Relaxed structures: F-43m AlP(110) on I-42d CuInS2(110)

2 cells of AlP(110) on 1 of CuInS2(110), with [1-1-2] along [1-11]; the film is strained by +1.6% and +0.6% in the plane and −0.6% along its normal. The learned potential PET-MAD placed the film on the substrate, for up to three pairs of terminations. DFT then relaxed up to 6 Å on each side of the interface, with the rest of the substrate held and the rest of the film rigid, and the same atoms of each slab alone.

The interface (20 Al, 12 Cu, 12 In, 20 P and 24 S atoms), relaxed in r2SCAN+rVV10:
88
Lattice="6.7768 0 0 -2.3177 6.3681 0 0 0 56" pbc="T T F"
S 1.046 3.769 7.565
S 5.702 0.843 7.689
In 1.35 5.997 8.297
Cu -0.854 2.984 8.365
Cu 2.058 3.312 9.547
S 4.342 3.916 9.634
In 0.067 0.03 9.714
S 2.329 0.976 9.854
S 1.138 4.064 11.54
In 5.593 3.179 11.649
Cu 1.089 6.367 11.649
S 5.591 0.704 11.774
S 2.187 0.704 13.486
Cu 0 0 13.599
In 2.23 3.184 13.599
S 4.546 4.072 13.711
S 5.705 0.888 15.429
In 3.388 0 15.542
Cu -1.159 3.184 15.542
S 1.028 3.888 15.655
S 4.416 3.888 17.373
In 0 0 17.486
Cu 2.23 3.184 17.486
S 2.316 0.888 17.598
S 1.157 4.072 19.316
Cu 3.388 0 19.429
In -1.159 3.184 19.429
S 5.575 0.704 19.542
S 2.187 0.704 21.26
Cu 0 0 21.373
In 2.23 3.184 21.373
S 4.546 4.072 21.485
S 5.705 0.888 23.203
In 3.388 0 23.316
Cu -1.159 3.184 23.316
S 1.028 3.888 23.429
S 4.411 3.889 25.144
Cu 2.231 3.167 25.25
In 0.01 0.005 25.25
S 2.327 0.881 25.384
S 1.161 4.086 27.061
Cu 3.389 0.013 27.247
In -1.137 3.164 27.164
S 5.587 0.7 27.305
S 2.206 0.737 29.083
In 2.099 3.218 29.189
S 4.475 4.153 29.184
Cu -0.037 0.152 29.255
Al 3.281 0.196 31.041
P 5.505 0.933 30.97
Al 5.459 3.259 31.109
P 0.87 4.183 31.139
Al 6.572 0.197 32.922
P 2.059 0.969 32.934
Al 2.061 3.34 33.009
P 4.285 4.172 32.952
Al 3.206 0.183 34.868
P 5.453 0.973 34.877
Al 5.428 3.353 34.876
P 0.893 4.165 34.893
Al 6.592 0.174 36.799
P 2.059 0.976 36.799
Al 2.044 3.358 36.799
P 4.289 4.16 36.799
Al 3.203 0.174 38.719
P 5.448 0.976 38.719
Al 5.433 3.358 38.719
P 0.901 4.16 38.719
Al 6.592 0.174 40.639
P 2.059 0.976 40.639
Al 2.044 3.358 40.639
P 4.289 4.16 40.639
Al 3.203 0.174 42.559
P 5.448 0.976 42.56
Al 5.433 3.358 42.559
P 0.901 4.16 42.56
Al 6.604 0.169 44.456
P 2.08 0.964 44.492
Al 2.057 3.353 44.456
P 4.31 4.148 44.492
P 5.45 0.977 46.389
P 0.903 4.161 46.389
Al 3.207 0.175 46.469
Al 5.437 3.359 46.469
Al 2.383 3.126 47.866
Al -2.164 6.31 47.866
P 2.172 0.901 48.468
P 4.401 4.085 48.468

The strained slab of F-43m AlP(110) alone (20 Al and 20 P atoms), relaxed in r2SCAN+rVV10:
40
Lattice="6.7768 0 0 -2.3177 6.3681 0 0 0 30.72" pbc="T T F"
P 5.551 0.901 6.573
P 1.004 4.085 6.573
Al -1.014 3.125 7.174
Al 1.216 6.309 7.173
Al 6.591 0.177 8.568
Al 2.044 3.362 8.568
P 2.057 0.98 8.653
P 4.285 4.163 8.654
P 5.464 0.966 10.547
P 0.916 4.149 10.546
Al 3.212 0.169 10.584
Al 5.441 3.353 10.584
Al 6.586 0.176 12.479
P 2.054 0.978 12.479
Al 2.039 3.36 12.479
P 4.283 4.162 12.479
Al 3.198 0.176 14.399
P 5.442 0.978 14.399
Al 5.427 3.36 14.399
P 0.895 4.162 14.399
Al 6.586 0.176 16.319
P 2.054 0.978 16.319
Al 2.039 3.36 16.319
P 4.283 4.162 16.319
Al 3.198 0.176 18.239
P 5.442 0.978 18.239
Al 5.427 3.36 18.239
P 0.895 4.162 18.239
Al 6.599 0.17 20.136
Al 2.052 3.355 20.136
P 2.075 0.965 20.171
P 4.304 4.149 20.171
Al 3.202 0.177 22.149
P 5.445 0.979 22.069
Al 5.431 3.361 22.149
P 0.897 4.163 22.069
Al 2.378 3.127 23.546
Al -2.17 6.311 23.546
P 2.166 0.902 24.147
P 4.396 4.086 24.147
